Crystal record: La2ZrN2S2 (P-6m2)

This crystal was built from Y2ZrN2S2 (P-6m2; itself a randomly generated crystal) by replacing Y by La.

Method
PBE: plane-wave DFT (VASP), gave the structure
PBE0@PBE: hybrid DFT (GPAW), at the PBE geometry
SevenNet-l3i5: machine-learned potential, relaxed for itself

Computing times, on virtual CPUs of a shared server
Method | k-points | One run
PBE (VASP) | 8×8×2 | not given
rSCAN (VASP) | 8×8×2 | not given
PBE0@PBE (GPAW) | 4×4×1 | 4.3 min on 2 CPUs
SevenNet-l3i5 | n/a | under 1 s on 1 CPU
One run is the wall time to compute the 7-atom cell from scratch, at fixed geometry with those k-points, plus any analysis of its bands, orbitals and charges, which differs between methods.

A machine-learned potential finds that this structure, once disturbed, distorts and gains at least 60 meV per atom. The formation energy's elemental references include the S8 molecule.

Structure
The crystal is hexagonal (P-6m2). Its primitive cell in JSON:
{"lattice_angstrom": [[3.7216, 0.0, 0.0], [-1.8608, 3.223, 0.0], [0.0, 0.0, 12.0939]], "species": ["N", "N", "S", "S", "La", "La", "Zr"], "fractional": [[0.0, 0.0, 0.0], [0.6667, 0.3333, 0.5], [0.0, 0.0, 0.7188], [0.0, 0.0, 0.2812], [0.3333, 0.6667, 0.8688], [0.3333, 0.6667, 0.1312], [0.0, 0.0, 0.5]]}

Properties
Property | Method and value
Band gap (eV) | PBE gives 0.39, PBE0@PBE gives 2.08
Formation energy (eV/atom) | PBE gives −1.397, SevenNet-l3i5 gives −1.427
Volume per atom (Å³) | PBE gives 20.72, SevenNet-l3i5 gives 20.82
Harmonic-mean electron mass (m_e) | PBE gives 0.299
Harmonic-mean hole mass (m_e) | PBE gives 0.27

In PBE the gap is direct; the valence edge is mainly N p and S p; the conduction edge is mainly La d.

Stability
At 0 K, SevenNet-l3i5 finds it unstable against strain.